Relaxed surfaces of Ti11O18 (P1)

Miller indices refer to the conventional cell with roughly a = 5.5 Å, b = 7.4 Å, c = 8.7 Å, alpha = 113.1°, beta = 105.5°, gamma = 96.0°. A slab's termination, or an adsorbate's site, needn't be the most stable one. Unless it was free, the lattice is the bulk crystal's, which may come from another functional.

A (10-2) slab (36 O and 22 Ti atoms, net moment 0.5 μB), relaxed in r2SCAN with the first 24 atoms held:
58
Lattice="7.4261 0 0 2.8712 11.1181 0 0 0 20.8357" pbc="T T F"
Ti 7.46 3.399 9.319
Ti 3.443 7.134 9.29
Ti 7.137 7.124 9.319
Ti 3.161 10.809 9.292
Ti 6.849 10.79 9.31
O 0.881 1.549 9.74
O 5.729 2.661 9.73
O 9.047 6.422 9.727
O 7.714 8.979 9.75
O 4.363 5.4 9.789
O 5.045 10.119 9.774
O 4.027 7.699 11.047
O 4.552 0.269 11.133
O 7.985 4.008 11.136
O 6.594 6.532 11.144
O 10.043 10.224 11.121
O 3.189 2.689 11.231
Ti 5.028 2.188 11.427
Ti 1.417 2.166 11.553
Ti 4.722 5.899 11.562
Ti 8.623 5.918 11.615
Ti 8.252 9.506 11.592
Ti 4.472 9.459 11.67
O 8.685 7.767 12.169
O 4.742 3.664 7.314
O 6.692 9.826 7.45
O 7.114 2.266 7.542
O 3.239 6.123 7.492
O 8.066 7.346 7.452
O 4.101 11.07 7.462
Ti 1.463 5.649 7.94
Ti 8.401 9.148 7.938
Ti 1.605 1.783 7.957
Ti 5.337 2.066 8.004
Ti 4.944 5.339 8.043
Ti 4.918 9.402 7.95
O 1.662 3.776 8.156
O 3.494 1.336 8.372
O 6.848 5.199 8.546
O 5.338 7.498 8.47
O 2.902 8.883 8.499
O 5.887 0.059 8.584
O 2.945 5.322 12.214
O 1.895 0.413 12.309
O 6.86 1.768 12.3
O 5.352 4.086 12.311
O 6.318 9.176 12.35
Ti 3.774 0.147 12.91
Ti 3.352 3.544 12.937
Ti 7.251 3.811 12.902
Ti 6.791 7.273 12.918
Ti 10.106 10.989 12.928
O 5.173 6.666 13.272
O 4.211 1.898 13.446
O 1.561 3.092 13.41
O 7.676 5.58 13.395
O 3.685 9.543 13.375
O 8.352 10.494 13.419
